Relaxed structures from a DFT study of Al(N(CH3)2)(C2H5)2 adsorbed on Al-terminated Al3Ta(110)

They can include metastable forms and reference structures, such as a clean host or a free molecule. Learned potentials proposed many of the starting structures, and made any amorphous part.

A slab (Al67C6H16NTa18), relaxed in rev-vdW-DF2 with the first 48 atoms held:
108
Lattice="10.8783 0 0 -2.7196 12.8247 0 0 0 27.5" pbc="T T F"
Al 1.36 2.138 6
Al 4.079 2.138 6
Al 6.799 2.138 6
Al 9.518 2.138 6
Al -1.36 6.412 6
Al 1.36 6.412 6
Al 4.079 6.412 6
Al 6.799 6.412 6
Al -1.36 10.687 6
Al 1.36 10.687 6
Al 4.079 10.687 6
Al 6.799 10.687 6
Al 0 0 7.36
Ta 2.72 0 7.36
Al 5.439 0 7.36
Ta 8.159 0 7.36
Ta 0 4.275 7.36
Al 2.72 4.275 7.36
Ta 5.439 4.275 7.36
Al 8.159 4.275 7.36
Al 0 8.55 7.36
Ta 2.72 8.55 7.36
Al 5.439 8.55 7.36
Ta 8.159 8.55 7.36
Al 1.36 2.138 8.72
Al 4.079 2.138 8.72
Al 6.799 2.138 8.72
Al 9.518 2.138 8.72
Al -1.36 6.412 8.72
Al 1.36 6.412 8.72
Al 4.079 6.412 8.72
Al 6.799 6.412 8.72
Al -1.36 10.687 8.72
Al 1.36 10.687 8.72
Al 4.079 10.687 8.72
Al 6.799 10.687 8.72
Ta 0 0 10.079
Al 2.72 0 10.079
Ta 5.439 0 10.079
Al 8.159 0 10.079
Al 0 4.275 10.079
Ta 2.72 4.275 10.079
Al 5.439 4.275 10.079
Ta 8.159 4.275 10.079
Ta 0 8.55 10.079
Al 2.72 8.55 10.079
Ta 5.439 8.55 10.079
Al 8.159 8.55 10.079
Al 1.359 2.142 11.413
Al 4.082 2.141 11.415
Al 6.798 2.134 11.404
Al 9.519 2.133 11.406
Al -1.359 6.407 11.413
Al 1.36 6.405 11.412
Al 4.082 6.416 11.415
Al 6.796 6.417 11.417
Al -1.363 10.682 11.381
Al 1.362 10.681 11.373
Al 4.082 10.696 11.44
Al 6.795 10.694 11.434
Ta 2.719 0.001 12.764
Ta 0 4.274 12.788
Ta 5.439 4.28 12.794
Ta 2.713 8.557 12.782
Ta 8.169 8.559 12.781
Ta 5.435 12.812 12.85
Al 2.72 4.277 13.008
Al 8.159 4.284 13.018
Al 0.001 8.513 12.974
Al -2.712 12.806 12.974
Al 2.708 12.809 12.988
Al 5.442 8.611 13.055
Al 1.363 2.134 14.049
Al 6.784 2.144 14.023
Al 9.532 2.138 14.026
Al -1.312 10.663 13.975
Al 1.32 10.667 13.963
Al 4.072 2.134 14.051
Al 1.363 6.417 14.051
Al 4.083 6.425 14.051
Al 6.8 6.427 14.052
Al 9.515 6.419 14.054
Al 3.987 10.67 14.178
Al 6.89 10.679 14.16
Al 5.308 12.318 15.725
N 6.839 11.086 16.115
H 8.143 12.771 16.051
H 3.567 9.836 16.349
H 1.589 11.316 16.279
C 3.753 10.924 16.423
H 5.878 9.229 16.529
H -1.955 11.251 16.576
C 7.989 11.848 16.633
H 2.524 12.731 16.75
H 7.098 1.604 16.876
H 7.624 9.257 16.858
C 6.695 9.854 16.916
C 2.468 11.637 16.867
H 8.842 1.534 16.97
C 7.933 0.917 17.121
H 4.469 10.959 17.268
H 7.834 12.122 17.692
H 2.226 11.42 17.921
H 6.497 10.083 17.979
C 7.837 0.49 18.592
H 4.177 12.783 18.802
H 5.94 12.64 18.879
H 7.877 1.351 19.28

A slab (Al67C6H16NTa18), relaxed in rev-vdW-DF2 with the first 48 atoms held:
108
Lattice="10.8783 0 0 -2.7196 12.8247 0 0 0 27.5" pbc="T T F"
Al 1.36 2.138 6
Al 4.079 2.138 6
Al 6.799 2.138 6
Al 9.518 2.138 6
Al -1.36 6.412 6
Al 1.36 6.412 6
Al 4.079 6.412 6
Al 6.799 6.412 6
Al -1.36 10.687 6
Al 1.36 10.687 6
Al 4.079 10.687 6
Al 6.799 10.687 6
Al 0 0 7.36
Ta 2.72 0 7.36
Al 5.439 0 7.36
Ta 8.159 0 7.36
Ta 0 4.275 7.36
Al 2.72 4.275 7.36
Ta 5.439 4.275 7.36
Al 8.159 4.275 7.36
Al 0 8.55 7.36
Ta 2.72 8.55 7.36
Al 5.439 8.55 7.36
Ta 8.159 8.55 7.36
Al 1.36 2.138 8.72
Al 4.079 2.138 8.72
Al 6.799 2.138 8.72
Al 9.518 2.138 8.72
Al -1.36 6.412 8.72
Al 1.36 6.412 8.72
Al 4.079 6.412 8.72
Al 6.799 6.412 8.72
Al -1.36 10.687 8.72
Al 1.36 10.687 8.72
Al 4.079 10.687 8.72
Al 6.799 10.687 8.72
Ta 0 0 10.079
Al 2.72 0 10.079
Ta 5.439 0 10.079
Al 8.159 0 10.079
Al 0 4.275 10.079
Ta 2.72 4.275 10.079
Al 5.439 4.275 10.079
Ta 8.159 4.275 10.079
Ta 0 8.55 10.079
Al 2.72 8.55 10.079
Ta 5.439 8.55 10.079
Al 8.159 8.55 10.079
Al 1.364 2.143 11.407
Al 4.086 2.144 11.392
Al 9.516 2.135 11.378
Al 1.358 6.417 11.413
Al 4.078 6.417 11.418
Al 6.796 6.406 11.417
Al 9.516 6.409 11.411
Al -1.355 10.683 11.41
Al 1.367 10.684 11.391
Al 6.798 10.691 11.377
Al 6.8 2.134 11.483
Al 4.081 10.691 11.45
Ta 2.732 0.002 12.774
Ta 8.194 -0.001 12.816
Ta -0.002 4.278 12.785
Ta 5.425 4.266 12.779
Ta 8.155 8.541 12.786
Ta 2.708 8.563 12.795
Al 0.04 0.004 12.953
Al 5.459 0.017 13.006
Al 8.139 4.243 13.029
Al 2.711 4.293 12.992
Al -0.011 8.534 12.992
Al 5.424 8.565 13.037
Al 1.373 2.141 14.044
Al 9.565 2.142 13.971
Al 4.056 2.159 14.001
Al 9.512 6.404 14.049
Al -1.349 10.686 14.049
Al 1.324 10.669 13.994
Al 6.85 10.672 13.956
Al 1.363 6.424 14.053
Al 4.081 6.407 14.057
Al 6.786 6.399 14.053
Al 4.024 10.686 14.2
Al 6.774 2.164 14.329
Al 5.486 12.718 15.551
N 4.216 11.278 16.121
H 2.481 12.509 16.188
C 6.793 2.217 16.394
H 7.401 4.316 16.418
H 5.803 9.905 16.506
H 5.73 2.403 16.64
H 10.26 0.955 16.684
H 8.732 3.194 16.729
C 2.963 11.711 16.772
C 7.659 3.368 16.92
C 4.839 10.216 16.943
H 2.253 10.866 16.856
C 9.562 0.156 16.997
H 7.027 1.305 16.981
H 4.186 9.325 16.978
H 7.456 12.057 16.95
H 3.16 12.091 17.791
H 7.54 3.527 18.005
H 5.019 10.561 17.974
C 9.124 0.4 18.449
H 8.613 1.366 18.564
H 5.71 12.45 18.811
H 9.983 0.406 19.14

A slab (Al67C6H16NTa18), relaxed in rev-vdW-DF2 with the first 48 atoms held:
108
Lattice="10.8783 0 0 -2.7196 12.8247 0 0 0 27.5" pbc="T T F"
Al 1.36 2.138 6
Al 4.079 2.138 6
Al 6.799 2.138 6
Al 9.518 2.138 6
Al -1.36 6.412 6
Al 1.36 6.412 6
Al 4.079 6.412 6
Al 6.799 6.412 6
Al -1.36 10.687 6
Al 1.36 10.687 6
Al 4.079 10.687 6
Al 6.799 10.687 6
Al 0 0 7.36
Ta 2.72 0 7.36
Al 5.439 0 7.36
Ta 8.159 0 7.36
Ta 0 4.275 7.36
Al 2.72 4.275 7.36
Ta 5.439 4.275 7.36
Al 8.159 4.275 7.36
Al 0 8.55 7.36
Ta 2.72 8.55 7.36
Al 5.439 8.55 7.36
Ta 8.159 8.55 7.36
Al 1.36 2.138 8.72
Al 4.079 2.138 8.72
Al 6.799 2.138 8.72
Al 9.518 2.138 8.72
Al -1.36 6.412 8.72
Al 1.36 6.412 8.72
Al 4.079 6.412 8.72
Al 6.799 6.412 8.72
Al -1.36 10.687 8.72
Al 1.36 10.687 8.72
Al 4.079 10.687 8.72
Al 6.799 10.687 8.72
Ta 0 0 10.079
Al 2.72 0 10.079
Ta 5.439 0 10.079
Al 8.159 0 10.079
Al 0 4.275 10.079
Ta 2.72 4.275 10.079
Al 5.439 4.275 10.079
Ta 8.159 4.275 10.079
Ta 0 8.55 10.079
Al 2.72 8.55 10.079
Ta 5.439 8.55 10.079
Al 8.159 8.55 10.079
Al 1.361 2.136 11.378
Al 4.078 2.135 11.446
Al 6.795 2.143 11.406
Al 9.517 2.141 11.41
Al -1.357 6.417 11.413
Al 1.362 6.419 11.421
Al 4.082 6.407 11.419
Al 6.801 6.407 11.414
Al -1.358 10.691 11.382
Al 1.359 10.691 11.449
Al 4.075 10.682 11.383
Al 6.797 10.682 11.41
Ta 2.699 0.006 12.809
Ta 0.001 4.28 12.789
Ta 5.446 4.261 12.792
Ta 8.167 8.549 12.789
Ta 2.731 8.566 12.8
Ta 5.434 12.821 12.772
Al 10.849 0.002 12.962
Al 2.731 4.252 13.036
Al 8.163 4.28 12.999
Al 5.453 8.528 12.994
Al 0.017 8.584 13.048
Al 2.715 12.817 12.976
Al 1.308 2.137 13.967
Al 6.811 2.143 14.029
Al 9.5 2.135 14.047
Al -1.39 10.707 13.975
Al 4.122 10.666 13.979
Al 6.8 10.689 14.046
Al -1.353 6.419 14.051
Al 1.369 6.42 14.059
Al 4.078 6.412 14.061
Al 6.796 6.399 14.053
Al 4.098 2.1 14.192
Al 1.398 10.73 14.203
Al 2.942 0.124 15.689
H 3.927 3.059 15.996
N 1.35 11.32 16.131
H 3.219 12.336 16.21
C 3.832 2.034 16.432
H 0.619 0.784 16.541
H -0.358 10.099 16.53
H 3.286 10.611 16.691
C 2.677 11.537 16.736
H -1.874 11.894 16.756
C 1.353 0.041 16.914
H 2.857 2.155 16.94
H 1.208 9.342 16.913
C 0.647 10.294 16.936
H 5.936 1.761 17
C 4.954 1.921 17.474
H 2.585 11.818 17.8
H 0.541 10.613 17.986
H 5.032 2.834 18.085
H 4.783 1.082 18.163
C 1.566 0.264 18.42
H 1.989 1.259 18.635
H -0.462 12.351 18.856
H 0.624 0.195 18.989

A slab (Al67C6H16NTa18), relaxed in rev-vdW-DF2 with the first 48 atoms held:
108
Lattice="10.8783 0 0 -2.7196 12.8247 0 0 0 27.5" pbc="T T F"
Al 1.36 2.138 6
Al 4.079 2.138 6
Al 6.799 2.138 6
Al 9.518 2.138 6
Al -1.36 6.412 6
Al 1.36 6.412 6
Al 4.079 6.412 6
Al 6.799 6.412 6
Al -1.36 10.687 6
Al 1.36 10.687 6
Al 4.079 10.687 6
Al 6.799 10.687 6
Al 0 0 7.36
Ta 2.72 0 7.36
Al 5.439 0 7.36
Ta 8.159 0 7.36
Ta 0 4.275 7.36
Al 2.72 4.275 7.36
Ta 5.439 4.275 7.36
Al 8.159 4.275 7.36
Al 0 8.55 7.36
Ta 2.72 8.55 7.36
Al 5.439 8.55 7.36
Ta 8.159 8.55 7.36
Al 1.36 2.138 8.72
Al 4.079 2.138 8.72
Al 6.799 2.138 8.72
Al 9.518 2.138 8.72
Al -1.36 6.412 8.72
Al 1.36 6.412 8.72
Al 4.079 6.412 8.72
Al 6.799 6.412 8.72
Al -1.36 10.687 8.72
Al 1.36 10.687 8.72
Al 4.079 10.687 8.72
Al 6.799 10.687 8.72
Ta 0 0 10.079
Al 2.72 0 10.079
Ta 5.439 0 10.079
Al 8.159 0 10.079
Al 0 4.275 10.079
Ta 2.72 4.275 10.079
Al 5.439 4.275 10.079
Ta 8.159 4.275 10.079
Ta 0 8.55 10.079
Al 2.72 8.55 10.079
Ta 5.439 8.55 10.079
Al 8.159 8.55 10.079
Al 1.358 2.142 11.414
Al 4.082 2.141 11.415
Al 6.798 2.133 11.402
Al 9.519 2.133 11.402
Al 1.359 6.406 11.411
Al 4.081 6.416 11.415
Al 6.796 6.417 11.418
Al 9.518 6.407 11.414
Al -1.363 10.682 11.382
Al 1.361 10.681 11.372
Al 4.082 10.697 11.442
Al 6.795 10.695 11.434
Ta 2.719 0 12.765
Ta -0.001 4.273 12.786
Ta 5.439 4.28 12.794
Ta 2.711 8.557 12.779
Ta 8.168 8.559 12.781
Ta 5.435 12.816 12.859
Al 2.719 4.278 13.007
Al 8.159 4.283 13.016
Al 0.001 8.513 12.976
Al -2.711 12.803 12.975
Al 2.706 12.804 12.987
Al 5.441 8.612 13.053
Al 1.363 2.136 14.049
Al 6.775 2.144 14.018
Al 9.536 2.139 14.018
Al -1.312 10.662 13.977
Al 1.318 10.668 13.963
Al 4.069 2.135 14.052
Al 1.362 6.416 14.05
Al 4.081 6.428 14.051
Al 6.799 6.428 14.053
Al 9.515 6.418 14.056
Al 3.986 10.665 14.188
Al 6.891 10.678 14.161
Al 5.309 12.341 15.719
N 6.829 11.088 16.111
H 8.131 12.774 16.056
H 8.485 2.715 16.45
H 3.63 9.766 16.351
H 1.545 10.947 16.404
C 3.743 10.866 16.388
H 5.88 9.223 16.518
H 2.296 12.546 16.466
H -1.977 11.263 16.618
C 7.966 11.857 16.646
C 2.409 11.506 16.811
H 7.615 9.279 16.896
C 6.677 9.864 16.92
H 4.455 10.978 17.226
C 7.815 0.783 17.255
H 6.749 1.07 17.314
H 9.757 1.823 17.305
C 8.678 2.047 17.312
H 7.781 12.143 17.698
H 2.283 11.499 17.906
H 6.447 10.102 17.975
H 7.998 0.175 18.164
H 8.478 2.654 18.211

A slab (Al67C6H16NTa18), relaxed in rev-vdW-DF2 with the first 48 atoms held:
108
Lattice="10.8783 0 0 -2.7196 12.8247 0 0 0 27.5" pbc="T T F"
Al 1.36 2.138 6
Al 4.079 2.138 6
Al 6.799 2.138 6
Al 9.518 2.138 6
Al -1.36 6.412 6
Al 1.36 6.412 6
Al 4.079 6.412 6
Al 6.799 6.412 6
Al -1.36 10.687 6
Al 1.36 10.687 6
Al 4.079 10.687 6
Al 6.799 10.687 6
Al 0 0 7.36
Ta 2.72 0 7.36
Al 5.439 0 7.36
Ta 8.159 0 7.36
Ta 0 4.275 7.36
Al 2.72 4.275 7.36
Ta 5.439 4.275 7.36
Al 8.159 4.275 7.36
Al 0 8.55 7.36
Ta 2.72 8.55 7.36
Al 5.439 8.55 7.36
Ta 8.159 8.55 7.36
Al 1.36 2.138 8.72
Al 4.079 2.138 8.72
Al 6.799 2.138 8.72
Al 9.518 2.138 8.72
Al -1.36 6.412 8.72
Al 1.36 6.412 8.72
Al 4.079 6.412 8.72
Al 6.799 6.412 8.72
Al -1.36 10.687 8.72
Al 1.36 10.687 8.72
Al 4.079 10.687 8.72
Al 6.799 10.687 8.72
Ta 0 0 10.079
Al 2.72 0 10.079
Ta 5.439 0 10.079
Al 8.159 0 10.079
Al 0 4.275 10.079
Ta 2.72 4.275 10.079
Al 5.439 4.275 10.079
Ta 8.159 4.275 10.079
Ta 0 8.55 10.079
Al 2.72 8.55 10.079
Ta 5.439 8.55 10.079
Al 8.159 8.55 10.079
Al 1.357 2.138 11.415
Al 4.079 2.142 11.416
Al 6.797 2.137 11.398
Al 9.519 2.134 11.4
Al -1.358 6.411 11.415
Al 1.361 6.408 11.412
Al 4.081 6.413 11.415
Al 6.799 6.417 11.419
Al -1.363 10.682 11.389
Al 1.359 10.685 11.402
Al 4.083 10.693 11.383
Al 6.798 10.69 11.45
Ta 0 4.27 12.792
Ta 5.438 4.279 12.787
Ta 2.723 8.555 12.788
Ta 8.171 8.56 12.788
Ta -0.004 12.823 12.777
Ta 5.425 12.823 12.836
Al 5.417 0.007 12.973
Al 2.72 4.277 13.007
Al 8.158 4.278 13.016
Al 0.01 8.528 12.988
Al 5.454 8.582 13.033
Al 8.157 12.793 13.002
Al 1.362 2.133 14.049
Al 6.776 2.14 14.016
Al 9.533 2.126 14.022
Al -1.32 10.662 13.992
Al 1.35 10.686 14.028
Al 4.039 10.704 13.985
Al 4.071 2.14 14.057
Al 1.362 6.411 14.054
Al 4.086 6.419 14.052
Al 6.803 6.422 14.058
Al 9.516 6.419 14.056
Al 6.844 10.68 14.208
Al 5.388 12.493 15.95
N 6.718 10.992 16.165
H 7.673 2.943 16.296
H -2.51 12.332 16.304
H 5.278 9.443 16.437
H 2.855 12.566 16.396
H 3.299 10.875 16.482
H 9.79 1.583 16.699
H -2.129 10.634 16.729
H 6.964 8.958 16.758
C 7.978 11.428 16.796
C 3.641 11.886 16.781
C 6.234 9.782 16.864
C 8.807 1.209 17.048
C 7.851 2.392 17.242
H 6.862 2.074 17.608
H 6.087 9.981 17.939
H 7.824 11.655 17.866
H 9.023 0.762 18.039
H 8.239 3.144 17.951
C 3.663 11.939 18.321
H 6.658 0.112 18.692
H 4.389 11.228 18.746
H 2.68 11.69 18.756
